Relaxed surfaces of CuRh5In6 (Pmmn)

Miller indices refer to the conventional cell with roughly a = 6.4 Å, b = 4.5 Å, c = 13.6 Å. A slab's termination, or an adsorbate's site, needn't be the most stable one. Unless it was free, the lattice is the bulk crystal's, which may come from another functional.

A (001) slab (2 Cu, 12 In and 10 Rh atoms), relaxed in RPBE:
24
Lattice="4.6491 0 0 0 6.4328 0 0 0 26.1241" pbc="T T F"
In 0 1.578 7.103
In 0 4.855 7.103
Cu 2.325 3.216 7.243
Rh 2.325 0 7.41
Rh 0 0 9.613
In 2.325 1.615 9.576
Rh 0 3.216 9.622
In 2.325 4.817 9.576
Rh 2.325 0 11.921
In 0 1.605 11.901
Rh 2.325 3.216 11.903
In 0 4.828 11.901
Rh 0 0 14.221
In 2.325 1.612 14.223
Rh 0 3.216 14.203
In 2.325 4.821 14.223
Rh 2.325 0 16.502
In 0 1.601 16.548
Rh 2.325 3.216 16.511
In 0 4.832 16.548
Rh 0 3.216 18.714
Cu 0 0 18.881
In 2.325 1.639 19.021
In 2.325 4.794 19.021

A (001) slab with H added as an adsorbate (4 Cu, 1 H, 24 In and 20 Rh atoms), relaxed in RPBE with the first 32 atoms held:
49
Lattice="4.6491 6.4328 0 -4.6491 6.4328 0 0 0 26.1241" pbc="T T F"
In 0 1.578 5.853
In 0 4.855 5.853
In 0 8.01 5.853
In 0 11.288 5.853
Cu -2.325 3.216 5.993
Cu 2.325 3.216 5.993
Rh -2.325 6.433 6.16
Rh 2.325 6.433 6.16
In -2.325 4.817 8.326
In 2.325 4.817 8.326
In -2.325 8.048 8.326
In 2.325 8.048 8.326
Rh 0 0 8.363
Rh 0 3.216 8.372
Rh 0 6.433 8.363
Rh 0 9.649 8.372
In 0 1.605 10.651
Rh -2.325 3.216 10.653
Rh 2.325 3.216 10.653
In 0 4.828 10.651
Rh -2.325 6.433 10.671
Rh 2.325 6.433 10.671
In 0 8.037 10.651
In 0 11.261 10.651
Rh 0 0 12.971
Rh 0 3.216 12.953
In -2.325 4.821 12.973
In 2.325 4.821 12.973
Rh 0 6.433 12.971
In -2.325 8.045 12.973
In 2.325 8.045 12.973
Rh 0 9.649 12.953
In 0 1.589 15.303
Rh -2.297 3.216 15.262
Rh 2.297 3.216 15.262
In 0 4.844 15.303
Rh -2.325 6.433 15.257
Rh 2.325 6.433 15.257
In 0 8.041 15.292
In 0 11.257 15.292
Rh 0 9.649 17.455
Rh 0 3.216 17.552
Cu 0 6.461 17.618
Cu 0 12.837 17.618
In -2.332 4.792 17.773
In 2.332 4.792 17.773
In -2.317 8.073 17.773
In 2.317 8.073 17.773
H 0 3.216 19.147

A (001) slab with H added as an adsorbate (4 Cu, 1 H, 24 In and 20 Rh atoms), relaxed in RPBE with the first 32 atoms held:
49
Lattice="4.6491 6.4328 0 -4.6491 6.4328 0 0 0 26.1241" pbc="T T F"
In 0 1.578 5.853
In 0 4.855 5.853
In 0 8.01 5.853
In 0 11.288 5.853
Cu -2.325 3.216 5.993
Cu 2.325 3.216 5.993
Rh -2.325 6.433 6.16
Rh 2.325 6.433 6.16
In -2.325 4.817 8.326
In 2.325 4.817 8.326
In -2.325 8.048 8.326
In 2.325 8.048 8.326
Rh 0 0 8.363
Rh 0 3.216 8.372
Rh 0 6.433 8.363
Rh 0 9.649 8.372
In 0 1.605 10.651
Rh -2.325 3.216 10.653
Rh 2.325 3.216 10.653
In 0 4.828 10.651
Rh -2.325 6.433 10.671
Rh 2.325 6.433 10.671
In 0 8.037 10.651
In 0 11.261 10.651
Rh 0 0 12.971
Rh 0 3.216 12.953
In -2.325 4.821 12.973
In 2.325 4.821 12.973
Rh 0 6.433 12.971
In -2.325 8.045 12.973
In 2.325 8.045 12.973
Rh 0 9.649 12.953
In -0.002 1.56 15.278
In -0.002 4.794 15.306
Rh -2.273 6.429 15.261
Rh 2.27 6.43 15.261
Rh -2.316 9.647 15.264
Rh 2.312 9.648 15.26
In -0.002 11.303 15.258
In -0.001 8.086 15.357
Rh -0.014 3.026 17.467
Rh -0.021 10.021 17.57
In -2.18 4.811 17.705
In 2.148 4.814 17.713
Cu 4.618 6.437 17.699
Cu -0.019 6.531 17.676
In -2.28 8.101 17.815
In 2.245 8.104 17.819
H 0.023 11.289 18.688

A (001) slab (4 Cu, 24 In and 20 Rh atoms), relaxed in RPBE with the first 32 atoms held:
48
Lattice="4.6491 6.4328 0 -4.6491 6.4328 0 0 0 26.1241" pbc="T T F"
In 0 1.578 5.853
In 0 4.855 5.853
In 0 8.01 5.853
In 0 11.288 5.853
Cu -2.325 3.216 5.993
Cu 2.325 3.216 5.993
Rh -2.325 6.433 6.16
Rh 2.325 6.433 6.16
In -2.325 4.817 8.326
In 2.325 4.817 8.326
In -2.325 8.048 8.326
In 2.325 8.048 8.326
Rh 0 0 8.363
Rh 0 3.216 8.372
Rh 0 6.433 8.363
Rh 0 9.649 8.372
In 0 1.605 10.651
Rh -2.325 3.216 10.653
Rh 2.325 3.216 10.653
In 0 4.828 10.651
Rh -2.325 6.433 10.671
Rh 2.325 6.433 10.671
In 0 8.037 10.651
In 0 11.261 10.651
Rh 0 0 12.971
Rh 0 3.216 12.953
In -2.325 4.821 12.973
In 2.325 4.821 12.973
Rh 0 6.433 12.971
In -2.325 8.045 12.973
In 2.325 8.045 12.973
Rh 0 9.649 12.953
Rh -2.325 6.433 15.249
Rh 2.325 6.433 15.249
In 0 1.603 15.297
In 0 4.829 15.297
In 0 8.034 15.296
Rh -2.321 9.649 15.262
Rh 2.321 9.649 15.262
In 0 11.264 15.296
Rh 0 3.216 17.46
Rh 0 9.649 17.459
Cu 0 0.004 17.622
Cu 0 6.429 17.622
In -2.325 4.796 17.77
In 2.325 4.796 17.77
In -2.324 8.07 17.77
In 2.324 8.07 17.77
